Relaxed structures: I-42m Zr3GeO8(101) on Pmc21 ScAlN2(100) [wurtzite (11-20)]

2 cells of Zr3GeO8(101) on 2 of ScAlN2(100), with [010] along [001]; the film is strained by +2.1% and −1.5% in the plane and +0.0% along its normal. The learned potential PET-MAD placed the film on the substrate, for up to three pairs of terminations. DFT then relaxed up to 6 Å on each side of the interface, with the rest of the substrate held and the rest of the film rigid, and the same atoms of each slab alone.

The interface (24 Al, 8 Ge, 48 N, 64 O, 24 Sc and 24 Zr atoms), relaxed in r2SCAN+rVV10:
192
Lattice="4.9339 0 0 0 11.8311 0 0 0 50.4" pbc="T T F"
Sc 2.434 1.011 6.56
Sc 4.901 4.91 6.561
Sc 2.434 6.927 6.56
Sc 4.901 10.825 6.561
N 4.542 0.983 6.696
N 2.078 4.938 6.696
N 4.542 6.899 6.696
N 2.078 10.853 6.696
Al 0.052 1.985 8.24
N 1.951 2.125 8.198
N 4.422 3.794 8.198
Al 2.521 3.933 8.239
Al 0.052 7.901 8.24
N 1.951 8.04 8.198
N 4.422 9.71 8.198
Al 2.521 9.849 8.239
Sc 2.454 1.039 9.9
N 4.621 1.086 9.926
N 2.154 4.832 9.927
Sc 4.924 4.878 9.902
Sc 2.454 6.955 9.9
N 4.621 7.002 9.926
N 2.154 10.748 9.927
Sc 4.924 10.793 9.902
Al 0.092 2.013 11.564
N 1.97 2.132 11.564
N 4.437 3.784 11.564
Al 2.559 3.903 11.564
Al 0.092 7.928 11.564
N 1.97 8.047 11.564
N 4.437 9.7 11.564
Al 2.559 9.818 11.564
Sc 2.464 1.038 13.225
N 4.626 1.085 13.225
N 2.159 4.83 13.225
Sc 4.931 4.878 13.225
Sc 2.464 6.953 13.225
N 4.626 7.001 13.225
N 2.159 10.746 13.225
Sc 4.931 10.793 13.225
Al 0.092 2.013 14.886
N 1.97 2.132 14.886
N 4.437 3.784 14.886
Al 2.559 3.903 14.886
Al 0.092 7.928 14.886
N 1.97 8.047 14.886
N 4.437 9.7 14.886
Al 2.559 9.818 14.886
Sc 2.464 1.038 16.547
N 4.626 1.085 16.547
N 2.159 4.83 16.547
Sc 4.931 4.878 16.547
Sc 2.464 6.953 16.547
N 4.626 7.001 16.547
N 2.159 10.746 16.547
Sc 4.931 10.793 16.547
Al 0.092 2.013 18.208
N 1.97 2.132 18.208
N 4.437 3.784 18.208
Al 2.559 3.903 18.208
Al 0.092 7.928 18.208
N 1.97 8.047 18.208
N 4.437 9.7 18.208
Al 2.559 9.818 18.208
Sc 2.464 1.038 19.869
N 4.626 1.085 19.869
N 2.159 4.83 19.869
Sc 4.931 4.878 19.869
Sc 2.464 6.953 19.869
N 4.626 7.001 19.869
N 2.159 10.746 19.869
Sc 4.931 10.793 19.869
Al 0.075 2.019 21.481
N 4.445 3.791 21.539
Al 2.563 3.894 21.542
Al 0.109 7.911 21.517
N 4.444 9.702 21.546
Al 2.561 9.809 21.454
N 1.96 2.112 21.555
N 2 8.033 21.559
N 4.528 1.026 23.046
N 4.659 6.926 23.113
N 2.092 10.796 23.075
N 2.167 4.803 23.196
Sc 2.509 6.86 23.219
Sc 4.888 10.79 23.24
Sc 2.361 1.1 23.299
Sc 0.009 4.811 23.288
Al 2.583 9.571 24.306
Al 4.847 1.991 24.564
Al 0.206 7.84 24.671
N 4.319 9.544 24.806
N 4.372 3.727 24.908
Al 2.562 3.952 24.882
N 2.021 8.001 24.875
N 1.742 2.233 24.955
O 4.356 1.249 26.1
O 4.733 7.103 26.246
O 1.822 4.758 26.374
Zr 0.718 2.955 26.844
Zr 3.709 8.853 26.882
O 4.915 10.555 27.196
O 2.409 10.345 27.56
O 4.544 4.46 27.704
Zr 0.985 6.219 27.701
Zr 3.785 0.25 27.799
O 2.545 7.555 28.081
O 2.345 2.689 28.279
O 4.916 1.821 28.448
O 0.042 8.5 28.515
Ge 1.052 9.996 28.731
Ge 3.395 3.954 28.954
O 2.274 5.255 29.343
O 2.583 0.311 29.517
O 4.913 6.188 29.523
O 0.057 11.261 29.562
Zr 3.494 7.561 30.005
Zr 1.104 1.567 30.1
O 2.12 9.542 30.133
O 4.432 3.671 30.351
O 1.953 3.165 30.999
O 4.418 9.06 31.048
Zr 0.958 5.13 31.138
Zr 3.48 11.027 31.141
O 4.45 1.18 31.328
O 1.965 7.093 31.256
O 2.064 0.702 32.031
O 4.531 6.617 32.031
Zr 3.495 2.702 32.272
Zr 1.028 8.618 32.272
O 0.012 4.041 32.759
O 2.479 9.957 32.759
O 2.381 4.947 32.853
O 4.848 10.862 32.853
Ge 0.995 0.328 33.399
Ge 3.462 6.243 33.399
O 4.849 1.628 33.943
O 2.382 7.543 33.943
O 2.48 2.533 34.04
O 0.013 8.448 34.04
Zr 1.027 3.869 34.525
Zr 3.494 9.785 34.525
O 4.527 5.873 34.771
O 2.061 11.789 34.771
O 1.974 5.384 35.516
O 4.441 11.3 35.516
Zr 3.465 1.434 35.658
Zr 0.998 7.35 35.658
O 4.443 3.397 35.8
O 1.976 9.312 35.8
O 2.064 2.91 36.548
O 4.531 8.826 36.548
Zr 3.495 4.911 36.79
Zr 1.028 10.827 36.79
O 2.479 0.335 37.276
O 0.012 6.25 37.276
O 4.848 1.24 37.371
O 2.381 7.155 37.371
Ge 0.995 2.537 37.917
Ge 3.462 8.452 37.917
O 4.849 3.836 38.461
O 2.382 9.752 38.461
O 2.48 4.742 38.558
O 0.013 10.657 38.558
Zr 3.47 0.235 39.041
Zr 1.003 6.151 39.041
O 2.232 2.153 39.11
O 4.699 8.069 39.11
O 4.525 1.695 40.144
Zr 3.455 3.646 40.124
O 2.058 7.611 40.144
Zr 0.988 9.561 40.124
O 4.452 5.573 40.307
O 1.985 11.489 40.307
O 2.062 5.088 41.237
O 4.529 11.003 41.237
Zr 0.915 0.944 41.517
Zr 3.382 6.859 41.517
O 2.309 2.466 41.559
O 4.776 8.381 41.559
O 4.533 3.672 42.142
O 2.066 9.588 42.142
Ge 0.989 4.704 42.637
Ge 3.456 10.62 42.637
O 2.586 0.3 43.039
O 0.119 6.216 43.039
Zr 3.275 2.329 43.241
Zr 0.808 8.245 43.241
O 0.07 1.335 43.281
O 2.537 7.25 43.281
O 1.977 3.884 43.84
O 4.444 9.8 43.84

The strained slab of I-42m Zr3GeO8(101) alone (8 Ge, 64 O and 24 Zr atoms), relaxed in r2SCAN+rVV10:
96
Lattice="4.9339 0 0 0 11.8311 0 0 0 30.72" pbc="T T F"
O 2.474 1.434 6.596
O 0.007 7.35 6.596
O 1.95 4.779 6.866
O 4.418 10.695 6.866
Zr 1.293 2.938 7.202
Zr 3.76 8.854 7.202
Zr 3.462 0.289 7.903
O 4.636 4.379 7.883
Zr 0.995 6.205 7.903
O 2.169 10.294 7.883
O 0.065 1.688 8.372
O 2.532 7.603 8.372
O 2.372 2.841 8.867
O 4.839 8.757 8.867
Ge 3.552 4.133 9.232
Ge 1.085 10.048 9.232
O 2.482 0.292 9.774
O 2.422 5.372 9.755
O 0.015 6.208 9.774
O 4.889 11.288 9.755
Zr 1.014 1.615 10.296
Zr 3.481 7.531 10.296
O 4.559 3.618 10.57
O 2.092 9.533 10.57
O 1.941 3.146 11.36
O 4.408 9.062 11.36
Zr 1.006 5.133 11.452
Zr 3.473 11.049 11.452
O 4.432 1.185 11.576
O 1.965 7.101 11.576
O 2.06 0.706 12.327
O 4.527 6.622 12.327
Zr 3.491 2.707 12.568
Zr 1.024 8.623 12.568
O 0.007 4.046 13.055
O 2.377 4.952 13.149
O 2.474 9.962 13.055
O 4.843 10.867 13.149
Ge 0.991 0.333 13.695
Ge 3.457 6.248 13.695
O 4.845 1.633 14.24
O 2.378 7.548 14.24
O 2.476 2.538 14.336
O 0.009 8.453 14.336
Zr 1.023 3.874 14.821
Zr 3.49 9.79 14.821
O 4.523 5.878 15.067
O 2.056 11.794 15.067
O 1.97 5.389 15.812
O 4.437 11.305 15.812
Zr 3.46 1.439 15.954
Zr 0.993 7.355 15.954
O 4.439 3.401 16.096
O 1.972 9.317 16.096
O 2.06 2.915 16.845
O 4.527 8.831 16.845
Zr 3.491 4.916 17.086
Zr 1.024 10.832 17.086
O 2.474 0.34 17.573
O 0.007 6.255 17.573
O 4.843 1.245 17.667
O 2.377 7.16 17.667
Ge 0.991 2.542 18.213
Ge 3.457 8.457 18.213
O 4.845 3.841 18.757
O 2.378 9.757 18.757
O 2.476 4.747 18.854
O 0.009 10.662 18.854
Zr 3.466 0.24 19.338
Zr 0.999 6.156 19.338
O 2.228 2.158 19.406
O 4.695 8.073 19.406
O 4.52 1.7 20.44
Zr 3.451 3.651 20.42
O 2.053 7.616 20.44
Zr 0.984 9.566 20.42
O 4.447 5.578 20.603
O 1.98 11.493 20.603
O 2.058 5.092 21.533
O 4.525 11.008 21.533
Zr 0.911 0.949 21.814
Zr 3.378 6.864 21.814
O 2.304 2.471 21.855
O 4.771 8.386 21.855
O 4.529 3.677 22.438
O 2.062 9.592 22.438
Ge 0.985 4.709 22.933
Ge 3.452 10.624 22.933
O 2.581 0.305 23.335
O 0.114 6.221 23.335
Zr 3.271 2.334 23.537
Zr 0.804 8.249 23.537
O 0.066 1.339 23.577
O 2.532 7.255 23.577
O 1.972 3.889 24.137
O 4.439 9.805 24.137

The interface (24 Al, 8 Ge, 48 N, 64 O, 24 Sc and 24 Zr atoms), relaxed in r2SCAN+rVV10:
192
Lattice="4.9339 0 0 0 11.8311 0 0 0 50.4" pbc="T T F"
Sc 2.434 1.011 6.663
Sc 4.901 4.91 6.664
Sc 2.434 6.927 6.663
Sc 4.901 10.825 6.664
N 4.542 0.983 6.798
N 2.078 4.938 6.798
N 4.542 6.899 6.798
N 2.078 10.853 6.798
Al 0.052 1.985 8.343
N 1.951 2.125 8.3
N 4.422 3.794 8.301
Al 2.521 3.933 8.342
Al 0.052 7.901 8.343
N 1.951 8.04 8.3
N 4.422 9.71 8.301
Al 2.521 9.849 8.342
Sc 2.454 1.039 10.003
N 4.621 1.086 10.029
N 2.154 4.832 10.029
Sc 4.924 4.878 10.005
Sc 2.454 6.955 10.003
N 4.621 7.002 10.029
N 2.154 10.748 10.029
Sc 4.924 10.793 10.005
Al 0.092 2.013 11.667
N 1.97 2.132 11.667
N 4.437 3.784 11.667
Al 2.559 3.903 11.667
Al 0.092 7.928 11.667
N 1.97 8.047 11.667
N 4.437 9.7 11.667
Al 2.559 9.818 11.667
Sc 2.464 1.038 13.328
N 4.626 1.085 13.328
N 2.159 4.83 13.328
Sc 4.931 4.878 13.328
Sc 2.464 6.953 13.328
N 4.626 7.001 13.328
N 2.159 10.746 13.328
Sc 4.931 10.793 13.328
Al 0.092 2.013 14.989
N 1.97 2.132 14.989
N 4.437 3.784 14.989
Al 2.559 3.903 14.989
Al 0.092 7.928 14.989
N 1.97 8.047 14.989
N 4.437 9.7 14.989
Al 2.559 9.818 14.989
Sc 2.464 1.038 16.649
N 4.626 1.085 16.649
N 2.159 4.83 16.649
Sc 4.931 4.878 16.649
Sc 2.464 6.953 16.649
N 4.626 7.001 16.649
N 2.159 10.746 16.649
Sc 4.931 10.793 16.649
Al 0.092 2.013 18.31
N 1.97 2.132 18.31
N 4.437 3.784 18.31
Al 2.559 3.903 18.31
Al 0.092 7.928 18.31
N 1.97 8.047 18.31
N 4.437 9.7 18.31
Al 2.559 9.818 18.31
Sc 2.464 1.038 19.971
N 4.626 1.085 19.971
N 2.159 4.83 19.971
Sc 4.931 4.878 19.971
Sc 2.464 6.953 19.971
N 4.626 7.001 19.971
N 2.159 10.746 19.971
Sc 4.931 10.793 19.971
Al 0.075 2.037 21.626
N 1.95 2.13 21.619
N 4.407 3.805 21.639
Al 2.525 3.904 21.614
N 2.004 8.042 21.604
Al 2.583 9.811 21.582
Al 0.126 7.942 21.658
N 4.476 9.737 21.702
N 2.178 10.842 23.127
Sc 2.459 1.064 23.283
N 4.585 1.15 23.326
N 2.049 4.769 23.261
Sc 4.877 4.92 23.298
Sc 2.481 6.948 23.316
N 4.678 7.022 23.365
Sc 0.067 10.871 23.353
Al 2.682 9.854 24.62
N 2.074 8.239 24.66
Al 2.407 3.798 24.836
Al 4.895 2.203 24.949
N 1.85 2.013 24.976
Al 0.324 8.077 24.952
N 4.233 3.97 25.059
N 4.539 9.797 25.185
O 2.57 10.992 25.967
O 1.559 4.4 26.29
O 4.723 1.431 26.606
O 0.464 7.37 26.608
Zr 1.715 0.777 26.743
Zr 4.585 5.489 26.664
O 3.002 6.629 26.677
Ge 4.006 10.284 26.963
O 2.586 2.3 27.676
O 0.447 11.048 27.815
Ge 1.924 3.948 27.961
Zr 2.02 7.442 28.116
O 3.1 9.242 28.105
O 3.547 4.59 28.203
O 2.932 11.716 28.301
O 0.961 5.556 28.419
Zr 4.175 1.384 28.825
O 0.797 3.227 29.147
O 0.813 8.796 29.472
O 3.387 6.843 29.722
Zr 1.795 10.617 29.728
O 0.887 0.748 29.894
O 3.455 2.818 30.034
Zr 4.47 4.842 30.033
O 3.254 0.37 30.76
O 0.718 6.368 30.881
Zr 4.395 8.202 30.902
Zr 1.798 2.255 31.004
O 2.856 9.544 31.253
O 0.548 3.772 31.577
O 3.054 4.734 31.601
O 0.515 10.55 31.565
Ge 4.362 0.032 32.103
Ge 1.895 5.947 32.103
O 0.508 1.331 32.647
O 2.975 7.247 32.647
O 2.877 2.237 32.744
O 0.41 8.152 32.744
Zr 4.33 3.573 33.228
Zr 1.863 9.489 33.228
O 0.83 5.577 33.474
O 3.296 11.493 33.474
O 3.383 5.088 34.22
O 0.916 11.004 34.22
Zr 1.893 1.138 34.362
Zr 4.359 7.053 34.362
O 0.914 3.1 34.504
O 3.381 9.016 34.504
O 3.293 2.614 35.252
O 0.826 8.53 35.252
Zr 1.862 4.615 35.493
Zr 4.329 10.53 35.493
O 2.878 0.038 35.98
O 0.412 5.954 35.98
O 0.509 0.944 36.075
O 2.976 6.859 36.075
Ge 4.362 2.24 36.62
Ge 1.895 8.156 36.62
O 0.508 3.54 37.165
O 2.975 9.456 37.165
O 2.877 4.446 37.262
O 0.41 10.361 37.262
Zr 4.33 5.782 37.746
Zr 1.863 11.697 37.746
O 3.296 1.871 37.992
O 0.83 7.786 37.992
O 0.924 1.393 38.74
O 3.391 7.308 38.74
Zr 1.878 3.356 38.858
Zr 4.345 9.271 38.858
O 0.945 5.342 38.957
O 3.412 11.258 38.957
O 3.256 4.876 39.746
O 0.789 10.791 39.746
Zr 4.337 0.963 40.015
Zr 1.87 6.878 40.015
O 2.866 2.279 40.544
O 0.399 8.194 40.544
O 0.464 3.12 40.556
O 2.931 9.035 40.556
Ge 4.266 4.354 41.078
Ge 1.799 10.27 41.078
O 0.501 5.654 41.452
O 2.968 11.57 41.452
O 0.347 0.892 41.946
O 2.814 6.808 41.946
Zr 1.893 2.276 42.416
O 3.18 4.115 42.431
Zr 4.36 8.192 42.416
O 0.713 10.03 42.431
Zr 1.592 5.545 43.104
Zr 4.059 11.46 43.104
O 0.935 3.703 43.457
O 3.402 9.618 43.457
O 2.889 1.136 43.732
O 0.422 7.052 43.732

The strained slab of I-42m Zr3GeO8(101) alone (8 Ge, 64 O and 24 Zr atoms), relaxed in r2SCAN+rVV10:
96
Lattice="4.9339 0 0 0 11.8311 0 0 0 30.72" pbc="T T F"
O 0.935 4.562 6.584
O 3.402 10.478 6.585
Zr 2.107 0.202 7.172
O 0.362 1.182 7.158
Zr 4.574 6.117 7.172
O 2.83 7.099 7.157
O 2.789 2.234 7.374
O 0.322 8.15 7.374
Ge 1.921 3.742 7.781
Ge 4.388 9.657 7.781
O 3.318 4.763 8.278
O 0.851 10.679 8.279
O 3.057 0.079 8.866
Zr 4.451 1.615 8.897
O 0.59 5.995 8.866
Zr 1.984 7.531 8.896
O 0.839 3.363 9.172
O 3.306 9.278 9.172
O 3.368 2.889 10.115
O 0.901 8.805 10.116
O 0.822 0.841 10.28
Zr 4.367 4.813 10.296
O 3.289 6.757 10.279
Zr 1.9 10.729 10.296
O 3.115 0.386 11.33
O 0.647 6.301 11.331
Zr 1.891 2.292 11.376
Zr 4.358 8.207 11.375
O 0.42 3.666 11.826
O 2.888 9.582 11.826
O 2.977 4.655 11.977
O 0.511 10.571 11.978
Ge 4.359 0.027 12.521
Ge 1.893 5.943 12.521
O 0.505 1.327 13.065
O 2.972 7.242 13.065
O 2.874 2.232 13.162
O 0.407 8.148 13.162
Zr 4.327 3.569 13.646
Zr 1.86 9.484 13.646
O 0.827 5.573 13.892
O 3.294 11.488 13.892
O 3.38 5.083 14.637
O 0.913 10.999 14.637
Zr 1.89 1.133 14.78
Zr 4.357 7.049 14.78
O 0.911 3.096 14.922
O 3.378 9.011 14.922
O 3.29 2.609 15.67
O 0.823 8.525 15.67
Zr 1.859 4.61 15.911
Zr 4.326 10.526 15.911
O 2.876 0.034 16.398
O 0.409 5.949 16.398
O 0.507 0.939 16.492
O 2.973 6.855 16.492
Ge 4.359 2.236 17.038
Ge 1.893 8.151 17.038
O 0.505 3.535 17.582
O 2.972 9.451 17.582
O 2.874 4.441 17.679
O 0.407 10.356 17.679
Zr 4.327 5.777 18.163
Zr 1.86 11.693 18.163
O 3.294 1.866 18.41
O 0.827 7.781 18.41
O 0.921 1.388 19.158
O 3.388 7.304 19.158
Zr 1.875 3.351 19.276
Zr 4.342 9.267 19.276
O 0.943 5.338 19.374
O 3.409 11.253 19.374
O 3.253 4.871 20.164
O 0.786 10.787 20.164
Zr 4.334 0.958 20.433
Zr 1.867 6.874 20.433
O 2.863 2.274 20.961
O 0.461 3.115 20.974
O 0.396 8.19 20.961
O 2.928 9.03 20.974
Ge 4.263 4.35 21.496
Ge 1.796 10.265 21.496
O 0.498 5.65 21.87
O 2.965 11.565 21.87
O 0.345 0.888 22.364
O 2.812 6.803 22.364
Zr 1.89 2.272 22.834
O 3.177 4.11 22.849
Zr 4.357 8.188 22.834
O 0.71 10.025 22.849
Zr 1.589 5.54 23.522
Zr 4.056 11.456 23.522
O 0.932 3.698 23.875
O 3.399 9.614 23.875
O 2.886 1.132 24.149
O 0.419 7.047 24.149

The interface (24 Al, 8 Ge, 48 N, 64 O, 24 Sc and 24 Zr atoms), relaxed in r2SCAN+rVV10:
192
Lattice="4.9339 0 0 0 11.8311 0 0 0 51.2" pbc="T T F"
N 1.918 2.082 6.883
N 4.385 3.836 6.883
N 1.918 7.997 6.883
N 4.385 9.751 6.883
Al 0.166 2.229 7.191
Al 2.633 3.689 7.191
Al 0.166 8.144 7.191
Al 2.633 9.604 7.191
Sc 2.455 1.004 8.5
Sc 4.923 4.914 8.501
Sc 2.455 6.919 8.5
Sc 4.923 10.83 8.501
N 4.599 1.103 8.586
N 2.132 4.816 8.586
N 4.599 7.018 8.586
N 2.132 10.731 8.586
Al 0.088 2.025 10.241
N 1.971 2.114 10.189
N 4.437 3.802 10.189
Al 2.554 3.891 10.24
Al 0.088 7.941 10.241
N 1.971 8.029 10.189
N 4.437 9.717 10.189
Al 2.554 9.806 10.24
Sc 2.464 1.038 11.868
N 4.626 1.085 11.868
N 2.159 4.83 11.868
Sc 4.931 4.878 11.868
Sc 2.464 6.953 11.868
N 4.626 7.001 11.868
N 2.159 10.746 11.868
Sc 4.931 10.793 11.868
Al 0.092 2.013 13.529
N 1.97 2.132 13.529
N 4.437 3.784 13.529
Al 2.559 3.903 13.529
Al 0.092 7.928 13.529
N 1.97 8.047 13.529
N 4.437 9.7 13.529
Al 2.559 9.818 13.529
Sc 2.464 1.038 15.19
N 4.626 1.085 15.19
N 2.159 4.83 15.19
Sc 4.931 4.878 15.19
Sc 2.464 6.953 15.19
N 4.626 7.001 15.19
N 2.159 10.746 15.19
Sc 4.931 10.793 15.19
Al 0.092 2.013 16.851
N 1.97 2.132 16.851
N 4.437 3.784 16.851
Al 2.559 3.903 16.851
Al 0.092 7.928 16.851
N 1.97 8.047 16.851
N 4.437 9.7 16.851
Al 2.559 9.818 16.851
Sc 2.464 1.038 18.511
N 4.626 1.085 18.511
N 2.159 4.83 18.511
Sc 4.931 4.878 18.511
Sc 2.464 6.953 18.511
N 4.626 7.001 18.511
N 2.159 10.746 18.511
Sc 4.931 10.793 18.511
Al 0.092 2.013 20.172
N 1.97 2.132 20.172
N 4.437 3.784 20.172
Al 2.559 3.903 20.172
Al 0.092 7.928 20.172
N 1.97 8.047 20.172
N 4.437 9.7 20.172
Al 2.559 9.818 20.172
N 4.626 6.933 21.716
Sc 2.435 1.011 21.847
N 4.594 1.057 21.761
Sc 2.48 6.892 21.797
N 2.101 10.721 21.848
N 2.183 4.761 21.903
Sc 4.93 4.821 21.884
Sc 4.87 10.783 21.861
Al 0.1 7.822 23.359
Al 2.427 9.707 23.45
Al 0.041 1.864 23.474
Al 2.647 3.758 23.508
N 1.966 7.925 23.489
N 4.332 9.578 23.465
N 1.93 2.017 23.586
N 4.506 3.664 23.565
N 4.643 6.667 24.724
N 4.347 0.748 24.839
Sc 0.275 4.863 25.122
Sc 2.69 6.832 25.14
Sc 2.346 0.86 25.249
N 2.443 4.683 25.247
N 1.907 10.507 25.209
Sc 4.543 10.592 25.159
O 4.559 9.027 26.65
O 1.903 2.248 26.827
Zr 3.157 3.883 27.052
O 0.022 4.958 27.226
O 2.585 6.918 27.252
Zr 1.536 10.206 27.296
O 2.861 11.591 27.64
O 0.372 0.07 27.743
Ge 3.791 8.032 27.89
Ge 0.967 1.644 28.198
O 4.476 2.666 28.426
O 2.417 4.213 28.826
O 2.698 9.148 28.752
Zr 0.948 5.579 28.971
O 0.286 9.772 28.967
O 4.802 7.341 29.149
Zr 3.807 11.146 29.327
O 1.957 1.658 29.659
O 2.171 6.848 30.169
O 4.493 0.909 30.351
Zr 3.539 2.893 30.409
O 4.644 4.858 30.371
Zr 1.22 8.784 30.469
O 2.171 10.818 30.581
O 2.349 4.397 31.435
O 4.736 10.268 31.369
Zr 1.187 0.482 31.546
Zr 3.571 6.282 31.524
O 0.161 7.627 31.938
O 2.621 1.821 32.062
O 0.06 2.745 32.093
O 2.549 8.607 32.162
Ge 1.139 4.021 32.673
Ge 3.606 9.937 32.673
O 0.06 5.321 33.218
O 2.527 11.236 33.218
O 0.158 0.31 33.315
O 2.624 6.226 33.315
Zr 3.638 1.647 33.799
Zr 1.171 7.562 33.799
O 2.205 3.651 34.045
O 4.672 9.567 34.045
O 4.585 3.162 34.79
O 2.119 9.077 34.79
Zr 3.609 5.127 34.932
Zr 1.142 11.043 34.932
O 2.121 1.174 35.075
O 4.588 7.09 35.075
O 4.675 0.688 35.823
O 2.208 6.603 35.823
Zr 1.172 2.689 36.064
Zr 3.639 8.604 36.064
O 2.623 4.028 36.551
O 0.058 4.933 36.645
O 0.156 9.943 36.551
O 2.525 10.848 36.645
Ge 3.606 0.314 37.191
Ge 1.139 6.23 37.191
O 2.527 1.614 37.735
O 0.06 7.529 37.735
O 0.158 2.519 37.832
O 2.624 8.435 37.832
Zr 3.638 3.856 38.316
Zr 1.171 9.771 38.316
O 2.205 5.86 38.562
O 4.672 11.775 38.562
O 4.577 5.382 39.311
O 2.11 11.298 39.311
Zr 1.156 1.43 39.429
Zr 3.623 7.345 39.429
O 2.089 3.416 39.527
O 4.556 9.332 39.527
O 4.713 2.95 40.317
O 2.246 8.865 40.317
Zr 1.165 4.952 40.586
Zr 3.632 10.868 40.586
O 0.169 0.353 41.114
O 2.571 1.193 41.127
O 2.636 6.268 41.114
O 0.104 7.109 41.127
Ge 3.702 2.428 41.649
Ge 1.235 8.344 41.649
O 2.534 3.728 42.023
O 0.067 9.644 42.023
O 0.22 4.881 42.517
O 2.687 10.797 42.517
Zr 1.141 0.35 42.987
O 4.788 2.188 43.001
Zr 3.608 6.266 42.987
O 2.321 8.104 43.001
Zr 1.442 3.619 43.675
Zr 3.909 9.534 43.675
O 2.1 1.776 44.027
O 4.567 7.692 44.027
O 2.612 5.126 44.302
O 0.145 11.041 44.302
